Relaxed point defects in SnGe7Te8 (R3m)

Each is one defect in a periodic cell, named by the atoms that it adds and removes. Nearby atoms may have rearranged, and its site needn't be the most stable one. Unless it was free, the lattice is the bulk crystal's, which may come from another functional.

Te in place of one Ge atom (Ge27Sn4Te33, charge +2), relaxed in r2SCAN+rVV10:
64
Lattice="-8.4153 -4.8586 7.2788 0 9.7171 7.2788 -8.4153 4.8586 -7.2788" pbc="T T T"
Te -10.514 3.534 -5.162
Te -8.415 7.174 -5.2
Ge -8.365 2.605 -3.604
Te -10.466 8.321 -1.806
Te -6.381 8.376 -1.721
Te -12.63 4.663 -1.601
Te -8.41 4.714 -1.601
Te -4.206 4.655 -1.635
Ge -4.235 0.179 -0.069
Ge -8.418 7.455 -0.104
Sn -8.428 0.094 0.039
Ge -12.605 0.167 -0.05
Ge -10.516 3.809 0.023
Ge -6.312 3.814 -0.005
Te -4.22 2.249 1.987
Te -12.627 2.272 2.005
Te -14.724 5.887 1.993
Te -10.508 5.9 2.013
Te -6.338 5.891 1.977
Te -2.098 5.863 1.985
Te -8.413 9.567 2.022
Te -6.302 13.173 2.021
Te -8.417 2.344 2.095
Te -12.618 9.648 2.098
Te -4.192 9.619 2.086
Ge -4.233 4.955 3.507
Ge -12.6 -2.314 3.619
Ge -8.428 -2.275 3.61
Ge -14.693 1.379 3.642
Ge -10.521 1.388 3.628
Ge -2.116 1.372 3.558
Ge -12.6 5.001 3.589
Ge -8.418 4.97 3.61
Ge -10.515 8.696 3.644
Ge -6.29 8.729 3.614
Ge -4.247 -2.3 3.675
Ge -6.335 1.385 3.651
Te -10.457 3.515 5.544
Te -4.416 7.157 5.534
Te -8.417 -0.16 5.631
Te -6.388 3.518 5.566
Te -16.633 7.136 5.561
Te -14.651 10.804 5.56
Te -10.594 10.811 5.577
Te -6.256 10.821 5.563
Te -2.18 10.767 5.571
Te -12.591 7.115 5.668
Te -8.441 7.08 5.677
Te -2.137 6.295 7.079
Ge -10.509 -1.058 7.245
Ge -8.424 2.567 7.171
Sn -8.393 -4.75 7.298
Ge -6.313 -1.049 7.271
Sn -12.616 2.503 7.274
Sn -4.21 2.528 7.289
Ge -14.62 6.209 7.303
Ge -10.516 6.222 7.281
Ge -6.408 6.206 7.311
Te -8.434 4.682 9.273
Te -10.528 8.32 9.287
Te -6.313 8.308 9.297
Ge -8.389 0.079 10.83
Ge -10.513 3.797 10.89
Ge -6.34 3.85 10.874

Te in place of one Ge atom (Ge27Sn4Te33, charge +1, atomic moments summing to 0.6 μB), relaxed in r2SCAN+rVV10:
64
Lattice="-8.4153 -4.8586 7.2788 0 9.7171 7.2788 -8.4153 4.8586 -7.2788" pbc="T T T"
Te -8.398 7.159 -5.213
Te -10.513 3.617 -5.093
Ge -8.401 2.611 -3.621
Te -10.461 8.273 -1.85
Te -6.374 8.381 -1.726
Te -12.627 4.692 -1.586
Te -8.424 4.735 -1.593
Te -4.206 4.652 -1.631
Ge -12.616 0.173 -0.056
Ge -4.221 0.158 -0.071
Ge -8.434 7.44 -0.142
Sn -8.423 0.102 0.036
Ge -10.521 3.819 0.016
Ge -6.314 3.806 -0.011
Te -4.225 2.231 1.973
Te -12.617 2.277 2.012
Te -14.725 5.891 1.998
Te -10.506 5.918 2.022
Te -6.335 5.881 1.982
Te -2.095 5.851 1.969
Te -8.428 9.598 2.019
Te -6.299 13.177 2.027
Te -8.422 2.345 2.097
Te -4.2 9.62 2.08
Te -12.601 9.673 2.096
Ge -4.215 4.918 3.507
Ge -12.604 -2.31 3.636
Ge -8.427 -2.272 3.627
Ge -2.105 1.293 3.56
Ge -14.694 1.38 3.635
Ge -10.519 1.394 3.64
Ge -6.33 1.389 3.64
Ge -12.609 5.01 3.586
Ge -8.414 4.968 3.613
Ge -10.512 8.71 3.64
Ge -6.304 8.741 3.613
Ge -4.208 -2.283 3.668
Te -16.645 7.118 5.543
Te -4.399 7.134 5.513
Te -2.178 10.753 5.548
Te -8.421 -0.158 5.642
Te -10.462 3.519 5.552
Te -6.391 3.516 5.569
Te -14.662 10.802 5.574
Te -10.59 10.83 5.593
Te -6.251 10.813 5.575
Te -12.593 7.13 5.675
Te -8.441 7.09 5.681
Te -2.136 6.252 7.055
Ge -8.427 2.569 7.176
Sn -8.413 -4.778 7.301
Ge -10.511 -1.071 7.259
Ge -6.319 -1.054 7.275
Sn -12.619 2.505 7.279
Sn -4.198 2.53 7.27
Ge -14.632 6.223 7.302
Ge -10.519 6.225 7.286
Ge -6.394 6.221 7.307
Te -8.426 4.686 9.27
Te -10.525 8.323 9.295
Te -6.312 8.316 9.308
Ge -8.407 0.051 10.839
Ge -10.514 3.806 10.895
Ge -6.327 3.863 10.88

Te in place of one Sn atom (Ge28Sn3Te33, charge +2), relaxed in r2SCAN+rVV10:
64
Lattice="-8.4153 -4.8586 7.2788 0 9.7171 7.2788 -8.4153 4.8586 -7.2788" pbc="T T T"
Te -8.418 7.222 -5.177
Ge -8.411 2.585 -3.688
Te -10.462 8.364 -1.714
Te -6.382 8.372 -1.708
Te -8.417 11.946 -1.694
Te -12.624 4.67 -1.642
Te -8.421 4.678 -1.648
Te -4.215 4.668 -1.642
Ge -8.419 7.45 -0.058
Ge -12.561 0.141 -0.011
Sn -8.417 0.085 0.012
Ge -4.264 0.139 -0.006
Ge -10.504 3.802 -0.009
Ge -6.325 3.803 -0.011
Te -12.627 2.267 2.013
Te -4.213 2.269 2.012
Te -14.737 5.887 2.008
Te -10.516 5.892 2.006
Te -6.317 5.89 2.006
Te -2.098 5.887 2.008
Te -8.417 9.547 2.013
Te -10.503 13.197 1.984
Te -6.327 13.198 1.986
Te -8.418 2.344 2.077
Te -12.624 9.623 2.089
Te -4.211 9.627 2.089
Ge -12.627 -2.264 3.558
Ge -8.41 -2.289 3.6
Ge -4.2 -2.273 3.557
Ge -10.51 1.39 3.625
Ge -6.318 1.39 3.625
Ge -2.129 1.395 3.648
Ge -12.597 5.013 3.619
Ge -8.411 4.98 3.607
Ge -4.226 5.014 3.621
Ge -10.505 8.656 3.623
Ge -6.321 8.659 3.627
Ge -14.699 1.398 3.653
Te -14.565 10.824 5.547
Te -2.27 10.828 5.546
Te -8.421 -0.182 5.64
Te -10.456 3.517 5.568
Te -6.385 3.52 5.568
Te -8.419 7.082 5.644
Te -10.6 10.791 5.595
Te -6.236 10.789 5.602
Te -12.633 7.127 5.653
Te -4.206 7.123 5.654
Te -8.417 -4.619 7.091
Ge -8.416 2.6 7.202
Ge -14.73 6.23 7.237
Ge -10.518 6.21 7.238
Ge -6.311 6.212 7.239
Ge -2.096 6.229 7.236
Ge -10.525 -1.045 7.262
Ge -6.303 -1.049 7.258
Sn -12.631 2.532 7.304
Sn -4.201 2.532 7.301
Te -8.418 4.674 9.261
Te -10.513 8.317 9.289
Te -6.321 8.32 9.288
Ge -10.518 3.772 10.846
Ge -6.31 3.773 10.848
Ge -8.415 0.167 10.876

Te in place of one Sn atom (Ge28Sn3Te33, charge +1, atomic moments summing to 0.6 μB), loosely relaxed in r2SCAN+rVV10:
64
Lattice="-8.4153 -4.8586 7.2788 0 9.7171 7.2788 -8.4153 4.8586 -7.2788" pbc="T T T"
Te -8.42 7.29 -5.117
Ge -8.413 2.604 -3.685
Te -8.419 11.889 -1.751
Te -10.453 8.4 -1.688
Te -6.389 8.399 -1.689
Te -12.626 4.663 -1.632
Te -8.421 4.71 -1.619
Te -4.212 4.664 -1.631
Ge -8.419 7.464 -0.054
Sn -8.417 0.09 0.012
Ge -12.57 0.159 -0.013
Ge -4.253 0.156 -0.008
Ge -10.514 3.802 -0.012
Ge -6.317 3.801 -0.012
Te -12.626 2.268 2.019
Te -4.213 2.269 2.022
Te -14.732 5.864 2.004
Te -10.513 5.899 2.013
Te -6.32 5.896 2.013
Te -2.101 5.867 2.003
Te -8.416 9.571 2.025
Te -10.486 13.231 1.986
Te -6.347 13.231 1.986
Te -8.418 2.341 2.088
Te -12.619 9.623 2.09
Te -4.217 9.623 2.088
Ge -12.647 -2.253 3.553
Ge -8.41 -2.276 3.607
Ge -4.181 -2.259 3.554
Ge -14.733 1.404 3.638
Ge -10.51 1.395 3.641
Ge -6.32 1.395 3.642
Ge -2.097 1.403 3.641
Ge -12.599 5.013 3.615
Ge -8.411 4.978 3.617
Ge -4.226 5.015 3.616
Ge -10.509 8.667 3.621
Ge -6.316 8.667 3.624
Te -14.577 10.805 5.525
Te -2.26 10.805 5.523
Te -8.42 -0.192 5.621
Te -10.454 3.516 5.572
Te -6.384 3.519 5.571
Te -12.627 7.128 5.649
Te -10.595 10.805 5.603
Te -6.239 10.8 5.606
Te -8.418 7.089 5.651
Te -4.21 7.126 5.652
Te -8.42 -4.658 7.058
Ge -8.414 2.595 7.212
Ge -14.754 6.21 7.196
Ge -10.519 6.207 7.245
Ge -6.308 6.208 7.246
Ge -2.073 6.214 7.202
Ge -10.517 -1.061 7.265
Ge -6.312 -1.064 7.264
Sn -12.625 2.529 7.299
Sn -4.209 2.526 7.299
Te -8.417 4.665 9.241
Te -10.52 8.32 9.287
Te -6.312 8.325 9.284
Ge -10.509 3.747 10.84
Ge -6.319 3.748 10.845
Ge -8.41 0.055 10.885

Ge in place of one Te atom (Ge29Sn4Te31, charge -2), relaxed in r2SCAN+rVV10:
64
Lattice="-8.4153 -4.8586 7.2788 0 9.7171 7.2788 -8.4153 4.8586 -7.2788" pbc="T T T"
Te -8.417 7.2 -5.193
Ge -8.566 2.518 -3.55
Ge -12.476 2.474 -3.539
Ge -10.596 1.214 -1.775
Te -12.649 4.669 -1.654
Te -8.401 4.712 -1.661
Te -10.462 8.378 -1.727
Te -6.398 8.367 -1.72
Te -4.205 4.662 -1.628
Te -8.419 11.942 -1.606
Ge -12.407 0.228 -0.279
Sn -8.651 0.17 -0.171
Ge -10.521 3.568 -0.236
Ge -4.229 0.17 -0.057
Sn -16.788 0.086 0.031
Ge -6.325 3.796 -0.036
Ge -8.438 7.456 -0.048
Sn -12.599 7.369 0.051
Te -10.506 5.806 1.924
Te -12.621 2.243 1.955
Te -8.408 2.306 2.044
Te -4.2 2.276 1.997
Te -14.732 5.869 1.991
Te -6.327 5.88 1.995
Te -2.095 5.892 2.009
Te -8.446 9.541 2.04
Te -10.533 13.177 1.998
Te -12.602 9.616 2.122
Te -4.213 9.632 2.096
Te -6.352 13.155 2.063
Ge -12.561 4.995 3.548
Ge -12.639 -2.311 3.592
Ge -8.366 -2.274 3.571
Ge -14.703 1.359 3.589
Ge -10.519 1.373 3.563
Ge -6.309 1.353 3.589
Ge -2.099 1.391 3.627
Ge -8.463 4.959 3.574
Ge -4.218 5.032 3.607
Ge -6.339 8.698 3.65
Ge -10.526 8.923 3.908
Te -10.456 3.516 5.54
Te -6.36 3.51 5.547
Te -14.654 10.806 5.539
Te -8.415 -0.153 5.632
Te -12.62 7.138 5.633
Te -6.26 10.803 5.572
Te -2.17 10.811 5.585
Te -8.409 7.084 5.656
Te -4.206 7.13 5.663
Ge -10.505 -1.054 7.242
Ge -6.297 -1.069 7.239
Ge -8.397 2.609 7.174
Sn -12.629 2.528 7.281
Ge -10.517 6.242 7.264
Ge -2.105 6.238 7.303
Ge -14.71 6.276 7.328
Ge -6.304 6.28 7.34
Te -8.413 4.698 9.276
Te -10.521 8.324 9.271
Te -6.26 8.318 9.317
Ge -8.392 0.125 10.902
Ge -10.512 3.848 10.925
Ge -6.285 3.839 10.923

Sn in place of one Te atom (Ge28Sn5Te31, charge -2), relaxed in r2SCAN+rVV10:
64
Lattice="-8.4153 -4.8586 7.2788 0 9.7171 7.2788 -8.4153 4.8586 -7.2788" pbc="T T T"
Te -8.416 7.201 -5.2
Ge -8.412 2.724 -3.551
Ge -10.399 6.218 -3.551
Ge -6.419 6.223 -3.56
Te -6.358 8.409 -1.75
Sn -8.416 4.78 -1.718
Te -10.479 8.4 -1.743
Te -12.624 4.657 -1.622
Te -4.212 4.655 -1.621
Te -8.418 11.95 -1.638
Ge -8.412 7.289 -0.276
Ge -10.407 3.849 -0.101
Ge -6.425 3.843 -0.105
Sn -8.416 0.099 0.015
Ge -12.623 0.196 -0.042
Ge -4.209 0.2 -0.041
Te -12.655 2.244 2.019
Te -4.178 2.246 2.023
Te -14.743 5.891 1.998
Te -10.51 5.873 1.978
Te -6.323 5.867 1.977
Te -2.093 5.895 2
Te -8.418 9.508 1.964
Te -10.514 13.162 2.012
Te -6.318 13.166 2.012
Te -8.417 2.343 2.076
Te -12.621 9.626 2.077
Te -4.216 9.628 2.078
Ge -12.644 -2.294 3.63
Ge -4.176 -2.296 3.63
Ge -8.413 -2.247 3.609
Ge -10.549 1.392 3.605
Ge -6.278 1.394 3.605
Ge -12.612 4.988 3.564
Ge -8.41 4.968 3.572
Ge -4.213 4.988 3.563
Ge -10.471 8.664 3.592
Ge -6.357 8.66 3.591
Te -10.462 3.528 5.555
Te -6.375 3.534 5.553
Te -12.64 7.12 5.627
Te -8.421 7.094 5.647
Te -4.194 7.119 5.629
Te -14.675 10.808 5.559
Te -10.597 10.799 5.561
Te -6.244 10.793 5.557
Te -2.167 10.817 5.559
Te -8.42 -0.151 5.653
Ge -8.413 2.607 7.179
Ge -10.536 6.234 7.239
Ge -6.291 6.24 7.239
Sn -8.417 -4.766 7.317
Ge -6.297 -1.053 7.275
Ge -10.533 -1.049 7.277
Sn -12.64 2.512 7.286
Sn -4.194 2.51 7.286
Ge -14.74 6.222 7.268
Ge -2.086 6.218 7.27
Te -8.418 4.705 9.273
Te -10.536 8.318 9.281
Te -6.299 8.323 9.283
Ge -8.411 0.122 10.894
Ge -10.529 3.833 10.902
Ge -6.298 3.83 10.902
